Relaxed structures from a DFT study of cyclo[CH(SiCl3)CHCHCHCH] adsorbed on Si-terminated CoSi2(111)

They can include metastable forms and reference structures, such as a clean host or a free molecule. Learned potentials proposed many of the starting structures, and made any amorphous part.

A slab (C5Cl3Co36H5Si73), relaxed in rev-vdW-DF2 with the first 54 atoms held:
122
Lattice="11.3475 0 0 -5.6737 9.8272 0 0 0 30" pbc="T T F"
Si 0 2.184 6
Si 3.783 2.184 6
Si 7.565 2.184 6
Si -1.891 5.46 6
Si 1.891 5.46 6
Si 5.674 5.46 6
Si -3.782 8.735 6
Si 0 8.735 6
Si 3.783 8.735 6
Co 1.891 1.092 6.772
Co 5.674 1.092 6.772
Co 9.456 1.092 6.772
Co 0 4.368 6.772
Co 3.783 4.368 6.772
Co 7.565 4.368 6.772
Co -1.891 7.643 6.772
Co 1.891 7.643 6.772
Co 5.674 7.643 6.772
Si 0 0 7.544
Si 3.783 0 7.544
Si 7.565 0 7.544
Si -1.891 3.276 7.544
Si 1.891 3.276 7.544
Si 5.674 3.276 7.544
Si -3.783 6.552 7.544
Si 0 6.552 7.544
Si 3.783 6.552 7.544
Si 1.891 1.092 9.088
Si 5.674 1.092 9.088
Si 9.456 1.092 9.088
Si 0 4.368 9.088
Si 3.783 4.368 9.088
Si 7.565 4.368 9.088
Si -1.891 7.643 9.088
Si 1.891 7.643 9.088
Si 5.674 7.643 9.088
Co 0 0 9.861
Co 3.783 0 9.861
Co 7.565 0 9.861
Co -1.891 3.276 9.861
Co 1.891 3.276 9.861
Co 5.674 3.276 9.861
Co -3.783 6.552 9.861
Co 0 6.552 9.861
Co 3.783 6.552 9.861
Si 0 2.184 10.633
Si 3.783 2.184 10.633
Si 7.565 2.184 10.633
Si -1.891 5.46 10.633
Si 1.891 5.46 10.633
Si 5.674 5.46 10.633
Si -3.782 8.735 10.633
Si 0 8.735 10.633
Si 3.783 8.735 10.633
Si -1.854 3.259 12.193
Si 1.914 3.26 12.18
Si 5.704 3.259 12.19
Si -3.74 6.531 12.191
Si 0.031 6.528 12.192
Si 3.803 6.524 12.197
Si -5.641 9.817 12.195
Si -1.861 9.807 12.187
Si 1.925 9.807 12.19
Co 3.809 2.165 12.933
Co 7.594 2.168 12.931
Co -1.859 5.439 12.948
Co 5.711 5.446 12.927
Co -3.751 8.714 12.931
Co 0.029 8.72 12.932
Co 3.811 8.714 12.934
Co 0.026 2.175 12.964
Co 1.906 5.437 12.969
Si 1.916 1.079 13.69
Si 5.697 1.078 13.7
Si 9.478 1.075 13.705
Si 3.807 4.351 13.677
Si 7.59 4.351 13.713
Si -1.862 7.629 13.708
Si 1.911 7.626 13.711
Si 5.699 7.63 13.701
Si 0.018 4.354 13.757
Si 7.562 2.158 15.23
Si 5.713 5.449 15.236
Si -3.75 8.719 15.242
Si 0.025 8.737 15.239
Si 3.805 8.721 15.248
Si 0.036 2.187 15.289
Si 3.823 2.16 15.25
Si 1.87 5.404 15.307
Si -1.876 5.453 15.258
Co 1.92 1.075 15.977
Co 5.697 1.076 16.012
Co 9.468 1.076 16.005
Co 3.823 4.357 15.95
Co 7.59 4.355 16.028
Co -1.867 7.628 16.017
Co 1.915 7.622 16.014
Co 5.705 7.635 16.004
Co -0.054 4.355 16.145
Si 9.415 3.222 16.646
Si 3.82 6.54 16.638
Si 1.981 3.244 16.736
Si 5.685 3.27 16.679
Si -3.775 6.548 16.696
Si 0.023 6.609 16.679
Si -5.654 9.818 16.662
Si -1.876 9.816 16.689
Si 1.905 9.807 16.691
C -0.174 3.945 18.245
C 1.314 3.594 18.515
H -0.832 3.146 18.642
H 2.671 5.366 18.593
C -0.41 5.245 18.916
H -1.401 5.697 18.991
H 1.409 2.68 19.123
C 1.899 4.853 19.217
C 0.73 5.763 19.443
H 0.818 6.737 19.926
Cl 4.331 3.073 20.27
Si 2.849 4.406 20.767
Cl 3.695 6.088 21.577
Cl 1.613 3.53 22.147

A slab (C5Cl3Co36H5Si73), relaxed in rev-vdW-DF2 with the first 54 atoms held:
122
Lattice="11.3475 0 0 -5.6737 9.8272 0 0 0 30" pbc="T T F"
Si 0 2.184 6
Si 3.783 2.184 6
Si 7.565 2.184 6
Si -1.891 5.46 6
Si 1.891 5.46 6
Si 5.674 5.46 6
Si -3.782 8.735 6
Si 0 8.735 6
Si 3.783 8.735 6
Co 1.891 1.092 6.772
Co 5.674 1.092 6.772
Co 9.456 1.092 6.772
Co 0 4.368 6.772
Co 3.783 4.368 6.772
Co 7.565 4.368 6.772
Co -1.891 7.643 6.772
Co 1.891 7.643 6.772
Co 5.674 7.643 6.772
Si 0 0 7.544
Si 3.783 0 7.544
Si 7.565 0 7.544
Si -1.891 3.276 7.544
Si 1.891 3.276 7.544
Si 5.674 3.276 7.544
Si -3.783 6.552 7.544
Si 0 6.552 7.544
Si 3.783 6.552 7.544
Si 1.891 1.092 9.088
Si 5.674 1.092 9.088
Si 9.456 1.092 9.088
Si 0 4.368 9.088
Si 3.783 4.368 9.088
Si 7.565 4.368 9.088
Si -1.891 7.643 9.088
Si 1.891 7.643 9.088
Si 5.674 7.643 9.088
Co 0 0 9.861
Co 3.783 0 9.861
Co 7.565 0 9.861
Co -1.891 3.276 9.861
Co 1.891 3.276 9.861
Co 5.674 3.276 9.861
Co -3.783 6.552 9.861
Co 0 6.552 9.861
Co 3.783 6.552 9.861
Si 0 2.184 10.633
Si 3.783 2.184 10.633
Si 7.565 2.184 10.633
Si -1.891 5.46 10.633
Si 1.891 5.46 10.633
Si 5.674 5.46 10.633
Si -3.782 8.735 10.633
Si 0 8.735 10.633
Si 3.783 8.735 10.633
Si 1.939 3.248 12.197
Si 5.7 3.257 12.187
Si 9.464 3.253 12.195
Si -3.753 6.536 12.186
Si 3.804 6.531 12.185
Si 0.024 6.563 12.197
Si -5.647 9.815 12.185
Si -1.866 9.814 12.189
Si 1.913 9.815 12.186
Co 0.028 2.175 12.924
Co -1.864 5.448 12.934
Co 1.91 5.441 12.922
Co 5.698 5.444 12.923
Co -3.757 8.721 12.928
Co 3.806 8.718 12.918
Co 3.837 2.152 12.977
Co 7.563 2.158 12.975
Co 0.019 8.759 12.972
Si 1.911 1.08 13.704
Si 9.479 1.077 13.686
Si 0.018 4.356 13.708
Si 3.802 4.358 13.698
Si 7.583 4.361 13.704
Si -1.874 7.635 13.715
Si 1.91 7.633 13.692
Si 5.695 7.633 13.693
Si 5.697 1.085 13.828
Si 0.015 2.172 15.239
Si 1.899 5.449 15.234
Si 5.683 5.491 15.218
Si -3.783 8.716 15.234
Si 3.833 8.698 15.215
Si 3.819 2.157 15.289
Si 7.579 2.177 15.29
Si -1.886 5.453 15.251
Si 0.013 8.753 15.282
Co 1.905 1.092 16.004
Co 9.47 1.069 15.974
Co 0.003 4.358 16.015
Co 3.794 4.359 15.993
Co 7.561 4.363 16.005
Co -1.868 7.638 16.024
Co 1.902 7.637 15.983
Co 5.693 7.637 16.009
Co 5.713 1.107 16.364
Si 1.981 9.755 16.643
Si 1.888 3.287 16.676
Si 9.462 3.263 16.675
Si 5.658 3.375 16.661
Si -3.77 6.546 16.703
Si 0.022 6.532 16.683
Si 3.785 6.547 16.689
Si -5.666 9.826 16.692
Si -1.976 9.773 16.681
C 6.562 0.674 18.302
C 5.647 1.879 18.324
H 7.569 0.982 18.641
H 0.127 8.437 18.682
H 6.145 2.771 18.754
C 4.431 1.461 19.057
H 3.561 2.107 19.183
C 0.21 9.431 19.176
C 4.543 0.189 19.504
H -1.908 9.457 20.025
Cl 3.083 8.413 20.179
Si 1.232 9.104 20.721
Cl 7.148 1.019 21.777
Cl 0.29 7.714 21.892

A slab (C5Cl3Co36H5Si73), relaxed in rev-vdW-DF2 with the first 54 atoms held:
122
Lattice="11.3475 0 0 -5.6737 9.8272 0 0 0 30" pbc="T T F"
Si 0 2.184 6
Si 3.783 2.184 6
Si 7.565 2.184 6
Si -1.891 5.46 6
Si 1.891 5.46 6
Si 5.674 5.46 6
Si -3.782 8.735 6
Si 0 8.735 6
Si 3.783 8.735 6
Co 1.891 1.092 6.772
Co 5.674 1.092 6.772
Co 9.456 1.092 6.772
Co 0 4.368 6.772
Co 3.783 4.368 6.772
Co 7.565 4.368 6.772
Co -1.891 7.643 6.772
Co 1.891 7.643 6.772
Co 5.674 7.643 6.772
Si 0 0 7.544
Si 3.783 0 7.544
Si 7.565 0 7.544
Si -1.891 3.276 7.544
Si 1.891 3.276 7.544
Si 5.674 3.276 7.544
Si -3.783 6.552 7.544
Si 0 6.552 7.544
Si 3.783 6.552 7.544
Si 1.891 1.092 9.088
Si 5.674 1.092 9.088
Si 9.456 1.092 9.088
Si 0 4.368 9.088
Si 3.783 4.368 9.088
Si 7.565 4.368 9.088
Si -1.891 7.643 9.088
Si 1.891 7.643 9.088
Si 5.674 7.643 9.088
Co 0 0 9.861
Co 3.783 0 9.861
Co 7.565 0 9.861
Co -1.891 3.276 9.861
Co 1.891 3.276 9.861
Co 5.674 3.276 9.861
Co -3.783 6.552 9.861
Co 0 6.552 9.861
Co 3.783 6.552 9.861
Si 0 2.184 10.633
Si 3.783 2.184 10.633
Si 7.565 2.184 10.633
Si -1.891 5.46 10.633
Si 1.891 5.46 10.633
Si 5.674 5.46 10.633
Si -3.782 8.735 10.633
Si 0 8.735 10.633
Si 3.783 8.735 10.633
Si -1.856 3.256 12.195
Si 1.925 3.255 12.194
Si 5.709 3.254 12.194
Si -3.744 6.533 12.194
Si 0.033 6.53 12.193
Si 3.817 6.529 12.187
Si -5.638 9.808 12.193
Si -1.857 9.812 12.189
Si 1.926 9.808 12.192
Co 0.029 2.166 12.943
Co 3.813 2.165 12.934
Co 7.598 2.165 12.942
Co -1.859 5.44 12.945
Co 1.919 5.438 12.942
Co 5.711 5.438 12.937
Co -3.745 8.723 12.934
Co 0.026 8.721 12.929
Co 3.815 8.716 12.941
Si 1.918 1.08 13.717
Si 5.699 1.078 13.712
Si 9.483 1.078 13.717
Si 0.027 4.352 13.723
Si 3.809 4.355 13.703
Si 7.592 4.352 13.721
Si -1.864 7.629 13.712
Si 1.915 7.629 13.688
Si 5.702 7.628 13.689
Si 3.81 2.17 15.247
Si -3.749 8.726 15.248
Si 0.018 8.726 15.242
Si 0.029 2.171 15.262
Si 7.594 2.171 15.26
Si -1.863 5.443 15.264
Si 1.922 5.452 15.27
Si 5.703 5.452 15.258
Si 3.809 8.722 15.27
Co 1.923 1.079 16.025
Co 5.696 1.076 16.017
Co 9.482 1.084 16.025
Co 0.03 4.356 16.032
Co 3.815 4.359 15.993
Co 7.587 4.356 16.03
Co -1.865 7.634 16.016
Co 1.907 7.645 15.971
Co 5.702 7.639 15.972
Si -1.872 3.272 16.708
Si 1.922 3.265 16.68
Si 5.686 3.253 16.674
Si 0.024 6.55 16.683
Si 3.79 6.545 16.734
Si -3.763 6.554 16.676
Si -5.649 9.816 16.684
Si -1.869 9.817 16.703
Si 1.908 9.816 16.685
H 5.78 5.479 18.538
C 3.878 6.612 18.932
H 4.043 7.694 18.98
C 4.975 5.626 19.287
C 2.676 6.037 19.418
H 1.715 6.551 19.442
C 4.236 4.394 19.641
H 4.711 3.43 19.819
C 2.892 4.688 19.773
H 2.117 3.987 20.079
Cl -4.461 8.02 20.235
Si 5.973 6.264 20.764
Cl 7.414 4.874 21.197
Cl 4.805 6.586 22.41

A slab (C5Cl3Co36H5Si73), relaxed in rev-vdW-DF2 with the first 54 atoms held:
122
Lattice="11.3475 0 0 -5.6737 9.8272 0 0 0 30" pbc="T T F"
Si 0 2.184 6
Si 3.783 2.184 6
Si 7.565 2.184 6
Si -1.891 5.46 6
Si 1.891 5.46 6
Si 5.674 5.46 6
Si -3.782 8.735 6
Si 0 8.735 6
Si 3.783 8.735 6
Co 1.891 1.092 6.772
Co 5.674 1.092 6.772
Co 9.456 1.092 6.772
Co 0 4.368 6.772
Co 3.783 4.368 6.772
Co 7.565 4.368 6.772
Co -1.891 7.643 6.772
Co 1.891 7.643 6.772
Co 5.674 7.643 6.772
Si 0 0 7.544
Si 3.783 0 7.544
Si 7.565 0 7.544
Si -1.891 3.276 7.544
Si 1.891 3.276 7.544
Si 5.674 3.276 7.544
Si -3.783 6.552 7.544
Si 0 6.552 7.544
Si 3.783 6.552 7.544
Si 1.891 1.092 9.088
Si 5.674 1.092 9.088
Si 9.456 1.092 9.088
Si 0 4.368 9.088
Si 3.783 4.368 9.088
Si 7.565 4.368 9.088
Si -1.891 7.643 9.088
Si 1.891 7.643 9.088
Si 5.674 7.643 9.088
Co 0 0 9.861
Co 3.783 0 9.861
Co 7.565 0 9.861
Co -1.891 3.276 9.861
Co 1.891 3.276 9.861
Co 5.674 3.276 9.861
Co -3.783 6.552 9.861
Co 0 6.552 9.861
Co 3.783 6.552 9.861
Si 0 2.184 10.633
Si 3.783 2.184 10.633
Si 7.565 2.184 10.633
Si -1.891 5.46 10.633
Si 1.891 5.46 10.633
Si 5.674 5.46 10.633
Si -3.782 8.735 10.633
Si 0 8.735 10.633
Si 3.783 8.735 10.633
Si 0.028 0.007 12.166
Si 5.692 3.25 12.194
Si -1.86 3.256 12.194
Si 1.917 3.257 12.199
Si -3.742 6.526 12.183
Si 0.029 6.53 12.194
Si 3.789 6.522 12.167
Si -1.858 9.824 12.191
Si 1.905 9.823 12.184
Co 7.585 2.173 12.943
Co 5.694 5.431 12.949
Co -3.746 8.734 12.944
Co 0.023 8.724 12.934
Co 3.785 8.734 12.914
Co 0.026 2.17 12.967
Co 3.8 2.171 12.953
Co -1.865 5.44 12.957
Co 1.911 5.439 12.965
Si 5.678 7.646 13.489
Si 1.908 1.084 13.74
Si 5.688 1.082 13.717
Si 9.473 1.078 13.695
Si 7.589 4.348 13.712
Si 0.024 4.351 13.728
Si 3.796 4.353 13.736
Si -1.861 7.633 13.695
Si 1.911 7.635 13.686
Si 0.039 8.725 15.246
Si 3.831 8.704 15.23
Si 0.029 2.159 15.297
Si 3.779 2.178 15.277
Si 7.593 2.157 15.258
Si -1.849 5.428 15.273
Si 1.921 5.438 15.297
Si 5.692 5.361 15.28
Si -3.702 8.753 15.277
Co 5.781 7.562 15.661
Co 5.684 1.082 16.02
Co 9.491 1.051 15.989
Co 0.026 4.346 16.04
Co 7.6 4.326 16.028
Co -1.831 7.63 15.997
Co 1.936 7.63 15.975
Co 1.883 1.057 16.069
Co 3.798 4.378 16.058
Si -3.735 6.536 16.585
Si 1.901 9.816 16.647
Si 1.923 3.249 16.724
Si 5.683 3.246 16.709
Si 9.475 3.228 16.691
Si 0.046 6.554 16.678
Si 3.9 6.648 16.728
Si 5.651 9.651 16.738
Si -1.865 9.818 16.699
H 5.587 5.406 18.531
C 4.499 7.371 18.478
C 5.303 8.727 18.508
H 3.561 7.504 19.04
C 5.444 6.322 19.145
C -4.735 8.372 19.105
H 4.767 9.503 19.08
H -3.939 9.106 19.245
C 6.736 7.051 19.362
H -3.724 6.571 19.779
Cl 2.885 4.799 20.327
Si 4.707 5.657 20.737
Cl 5.949 4.234 21.539
Cl 4.426 7.165 22.097
